Relaxed surfaces of NiIrO4 (P2/c)

Miller indices refer to the conventional cell with roughly a = 4.5 Å, b = 5.5 Å, c = 5.0 Å, beta = 90.6°. A slab's termination, or an adsorbate's site, needn't be the most stable one. Unless it was free, the lattice is the bulk crystal's, which may come from another functional.

A (110) slab (12 Ir, 12 Ni and 48 O atoms), relaxed in RPBE:
72
Lattice="5.1258 0 0 0.1919 14.1165 0 0 0 25.6879" pbc="T T F"
O 3.5 6.121 7.073
O 3.596 13.179 7.073
O 0.629 7.025 8.222
O 0.725 14.083 8.222
Ir 4.006 6.272 8.736
Ir 4.102 13.33 8.736
O 3.073 1.127 8.897
O 4.831 4.507 8.89
O 3.169 8.185 8.897
O 4.927 11.565 8.89
Ni 3.993 2.799 9.185
Ni 4.089 9.857 9.185
O 0.67 2.34 9.498
O 0.766 9.398 9.498
O 2.385 5.845 9.74
O 2.481 12.903 9.74
Ir 1.35 0.6 9.849
Ir 1.446 7.658 9.849
Ni 1.386 4.121 9.961
Ni 1.482 11.179 9.961
O 4.863 6.867 10.478
O 4.959 13.926 10.478
O 2.976 3.326 10.626
O 3.072 10.385 10.626
O 2.116 0.872 11.582
O 0.4 4.483 11.647
O 2.212 7.93 11.582
O 0.496 11.541 11.647
Ir 3.846 3.642 12.337
Ir 3.942 10.7 12.337
Ni 3.793 0.173 12.374
O 4.672 1.898 12.366
O 2.99 5.447 12.419
Ni 3.889 7.231 12.374
O 4.768 8.956 12.366
O 3.086 12.506 12.419
Ni 1.237 1.379 13.314
O 2.136 3.163 13.269
O 0.454 6.712 13.322
Ni 1.333 8.437 13.314
O 2.232 10.221 13.269
O 0.55 13.77 13.322
Ir 1.28 4.968 13.351
Ir 1.376 12.026 13.351
O 4.726 4.127 14.041
O 4.822 11.185 14.041
O 2.914 0.68 14.106
O 3.01 7.738 14.106
O 2.15 5.284 15.062
O 2.246 12.342 15.062
O 0.263 1.743 15.21
O 0.359 8.801 15.21
Ni 3.74 4.489 15.727
Ni 3.836 11.548 15.727
Ir 3.68 0.952 15.839
Ir 3.776 8.01 15.839
O 2.741 2.766 15.948
O 2.837 9.824 15.948
O 4.456 6.27 16.19
O 4.552 13.328 16.19
Ni 1.133 5.811 16.503
Ni 1.229 12.87 16.503
O 1.957 0.425 16.791
O 0.295 4.103 16.797
O 2.053 7.483 16.791
O 0.391 11.162 16.797
Ir 1.12 2.338 16.952
Ir 1.215 9.397 16.952
O 4.497 1.585 17.466
O 4.593 8.643 17.466
O 1.626 2.49 18.615
O 1.722 9.547 18.615

A (110) slab with CO added as an adsorbate (1 C, 24 Ir, 24 Ni and 97 O atoms, net moment 0.6 μB), relaxed in RPBE with the first 72 atoms held:
146
Lattice="10.2516 0 0 0.1919 14.1165 0 0 0 25.6879" pbc="T T F"
O 3.5 6.121 5.823
O 8.626 6.121 5.823
O 3.596 13.179 5.823
O 8.721 13.179 5.823
O 0.629 7.025 6.972
O 5.755 7.025 6.972
O 0.725 14.083 6.972
O 5.85 14.083 6.972
Ir 4.006 6.272 7.486
Ir 9.132 6.272 7.486
Ir 4.102 13.33 7.486
Ir 9.228 13.33 7.486
O 3.073 1.127 7.647
O 8.199 1.127 7.647
O 4.831 4.507 7.64
O 9.957 4.507 7.64
O 3.169 8.185 7.647
O 8.295 8.185 7.647
O 4.927 11.565 7.64
O 10.053 11.565 7.64
Ni 3.993 2.799 7.935
Ni 9.119 2.799 7.935
Ni 4.089 9.857 7.935
Ni 9.215 9.857 7.935
O 0.67 2.34 8.248
O 5.796 2.34 8.248
O 0.766 9.398 8.248
O 5.892 9.398 8.248
O 2.385 5.845 8.49
O 7.511 5.845 8.49
O 2.481 12.903 8.49
O 7.606 12.903 8.49
Ir 1.35 0.6 8.599
Ir 6.475 0.6 8.599
Ir 1.446 7.658 8.599
Ir 6.571 7.658 8.599
Ni 1.386 4.121 8.711
Ni 6.511 4.121 8.711
Ni 1.482 11.179 8.711
Ni 6.607 11.179 8.711
O 4.863 6.867 9.228
O 9.989 6.867 9.228
O 4.959 13.926 9.228
O 10.084 13.926 9.228
O 2.976 3.326 9.376
O 8.102 3.326 9.376
O 3.072 10.385 9.376
O 8.198 10.385 9.376
O 2.116 0.872 10.332
O 7.242 0.872 10.332
O 2.212 7.93 10.332
O 7.338 7.93 10.332
O 0.4 4.483 10.397
O 5.525 4.483 10.397
O 0.496 11.541 10.397
O 5.621 11.541 10.397
Ni 3.793 0.173 11.124
Ni 8.919 0.173 11.124
O 4.672 1.898 11.116
O 9.798 1.898 11.116
Ir 3.846 3.642 11.087
Ir 8.972 3.642 11.087
Ni 3.889 7.231 11.124
Ni 9.014 7.231 11.124
O 4.768 8.956 11.116
O 9.894 8.956 11.116
Ir 3.942 10.7 11.087
Ir 9.068 10.7 11.087
O 2.99 5.447 11.169
O 8.116 5.447 11.169
O 3.086 12.506 11.169
O 8.212 12.506 11.169
O 2.136 3.16 12.018
O 7.261 3.166 12.021
Ni 1.325 8.437 12.037
O 2.229 10.216 12.01
O 7.357 10.219 12.028
Ni 1.236 1.376 12.063
Ni 6.363 1.381 12.063
Ir 1.281 4.966 12.1
Ir 6.403 4.971 12.103
O 0.451 6.712 12.075
O 5.581 6.722 12.088
Ni 6.459 8.441 12.056
Ir 1.376 12.025 12.101
Ir 6.503 12.03 12.104
O 0.551 13.769 12.07
O 5.679 13.772 12.067
O 4.722 4.137 12.794
O 9.848 4.127 12.791
O 3.015 7.674 12.824
O 4.829 11.186 12.787
O 9.941 11.193 12.798
O 2.909 0.678 12.853
O 8.042 0.677 12.856
O 8.104 7.754 12.879
O 2.153 5.266 13.814
O 7.255 5.289 13.825
O 2.234 12.335 13.814
O 7.357 12.338 13.82
O 0.264 8.826 13.899
O 0.267 1.736 13.958
O 5.385 1.747 13.957
O 5.442 8.811 14.056
Ni 3.744 4.512 14.493
Ni 8.841 4.482 14.479
Ni 3.841 11.557 14.467
Ni 8.981 11.557 14.493
Ir 3.675 0.962 14.586
Ir 8.808 0.951 14.59
Ir 3.702 8.031 14.561
Ir 8.841 7.99 14.629
O 2.903 9.837 14.578
O 2.738 2.768 14.699
O 7.862 2.763 14.688
O 7.939 9.823 14.76
O 4.541 13.329 14.921
O 9.686 13.323 14.943
O 4.399 6.316 15.033
O 9.536 6.25 14.976
Ni 1.088 5.787 15.204
Ni 6.219 5.821 15.252
Ni 1.246 12.867 15.281
Ni 6.348 12.891 15.264
O 1.963 7.465 15.439
O 7.083 0.436 15.542
O 0.276 4.093 15.529
O 5.398 4.11 15.546
Ir 1.185 9.362 15.524
O 1.961 0.438 15.551
O 7.145 7.47 15.588
O 0.45 11.142 15.6
O 5.503 11.187 15.566
Ir 1.119 2.339 15.703
Ir 6.241 2.345 15.697
Ir 6.31 9.431 15.735
O 4.501 1.581 16.213
O 9.62 1.586 16.213
O 9.78 8.631 16.221
O 4.392 8.724 16.437
O 2.306 9.516 17.239
O 1.613 2.51 17.367
O 6.747 2.504 17.359
C 3.611 9.47 17.399
O 6.861 9.499 17.387
O 4.205 9.949 18.341

A (110) slab (24 Ir, 24 Ni and 96 O atoms), relaxed in RPBE with the first 72 atoms held:
144
Lattice="10.2516 0 0 0.1919 14.1165 0 0 0 25.6879" pbc="T T F"
O 3.5 6.121 5.823
O 8.626 6.121 5.823
O 3.596 13.179 5.823
O 8.721 13.179 5.823
O 0.629 7.025 6.972
O 5.755 7.025 6.972
O 0.725 14.083 6.972
O 5.85 14.083 6.972
Ir 4.006 6.272 7.486
Ir 9.132 6.272 7.486
Ir 4.102 13.33 7.486
Ir 9.228 13.33 7.486
O 3.073 1.127 7.647
O 8.199 1.127 7.647
O 4.831 4.507 7.64
O 9.957 4.507 7.64
O 3.169 8.185 7.647
O 8.295 8.185 7.647
O 4.927 11.565 7.64
O 10.053 11.565 7.64
Ni 3.993 2.799 7.935
Ni 9.119 2.799 7.935
Ni 4.089 9.857 7.935
Ni 9.215 9.857 7.935
O 0.67 2.34 8.248
O 5.796 2.34 8.248
O 0.766 9.398 8.248
O 5.892 9.398 8.248
O 2.385 5.845 8.49
O 7.511 5.845 8.49
O 2.481 12.903 8.49
O 7.606 12.903 8.49
Ir 1.35 0.6 8.599
Ir 6.475 0.6 8.599
Ir 1.446 7.658 8.599
Ir 6.571 7.658 8.599
Ni 1.386 4.121 8.711
Ni 6.511 4.121 8.711
Ni 1.482 11.179 8.711
Ni 6.607 11.179 8.711
O 4.863 6.867 9.228
O 9.989 6.867 9.228
O 4.959 13.926 9.228
O 10.084 13.926 9.228
O 2.976 3.326 9.376
O 8.102 3.326 9.376
O 3.072 10.385 9.376
O 8.198 10.385 9.376
O 2.116 0.872 10.332
O 7.242 0.872 10.332
O 2.212 7.93 10.332
O 7.338 7.93 10.332
O 0.4 4.483 10.397
O 5.525 4.483 10.397
O 0.496 11.541 10.397
O 5.621 11.541 10.397
Ni 3.793 0.173 11.124
Ni 8.919 0.173 11.124
O 4.672 1.898 11.116
O 9.798 1.898 11.116
Ir 3.846 3.642 11.087
Ir 8.972 3.642 11.087
Ni 3.889 7.231 11.124
Ni 9.014 7.231 11.124
O 4.768 8.956 11.116
O 9.894 8.956 11.116
Ir 3.942 10.7 11.087
Ir 9.068 10.7 11.087
O 2.99 5.447 11.169
O 8.116 5.447 11.169
O 3.086 12.506 11.169
O 8.212 12.506 11.169
O 2.136 3.163 12.019
O 7.261 3.163 12.019
O 2.232 10.221 12.019
O 7.357 10.221 12.019
Ni 1.237 1.378 12.063
Ni 6.363 1.379 12.063
Ir 1.279 4.968 12.101
Ir 6.405 4.968 12.101
O 0.454 6.712 12.071
O 5.579 6.712 12.071
Ni 1.333 8.437 12.063
Ni 6.459 8.437 12.063
Ir 1.375 12.026 12.101
Ir 6.501 12.026 12.101
O 0.549 13.77 12.072
O 5.676 13.77 12.071
O 4.726 4.127 12.791
O 9.851 4.127 12.792
O 4.822 11.185 12.791
O 9.947 11.185 12.792
O 2.914 0.679 12.856
O 8.04 0.681 12.856
O 3.01 7.739 12.856
O 8.135 7.738 12.857
O 2.149 5.282 13.814
O 7.273 5.283 13.813
O 2.245 12.341 13.813
O 7.37 12.34 13.813
O 0.262 1.743 13.961
O 5.388 1.742 13.962
O 0.358 8.8 13.961
O 5.485 8.8 13.96
Ni 3.739 4.488 14.478
Ni 8.865 4.49 14.476
Ni 3.835 11.547 14.477
Ni 8.962 11.548 14.476
Ir 3.679 0.951 14.59
Ir 8.805 0.952 14.59
Ir 3.776 8.009 14.589
Ir 8.901 8.01 14.591
O 2.74 2.764 14.699
O 7.864 2.764 14.699
O 2.836 9.822 14.698
O 7.961 9.823 14.7
O 4.455 6.269 14.941
O 9.58 6.27 14.943
O 4.549 13.327 14.942
O 9.677 13.328 14.942
Ni 1.132 5.81 15.254
Ni 6.259 5.812 15.257
Ni 1.229 12.868 15.254
Ni 6.354 12.869 15.255
O 1.955 0.423 15.542
O 7.082 0.424 15.543
O 0.295 4.103 15.548
O 2.051 7.481 15.542
O 7.178 7.484 15.545
O 0.391 11.162 15.548
O 5.515 11.161 15.55
O 5.419 4.101 15.551
Ir 1.119 2.338 15.703
Ir 6.244 2.337 15.705
Ir 1.216 9.396 15.703
Ir 6.34 9.396 15.704
O 4.496 1.583 16.217
O 9.622 1.585 16.217
O 4.592 8.641 16.216
O 9.718 8.644 16.217
O 1.624 2.487 17.366
O 6.748 2.486 17.368
O 1.722 9.545 17.365
O 6.843 9.549 17.368
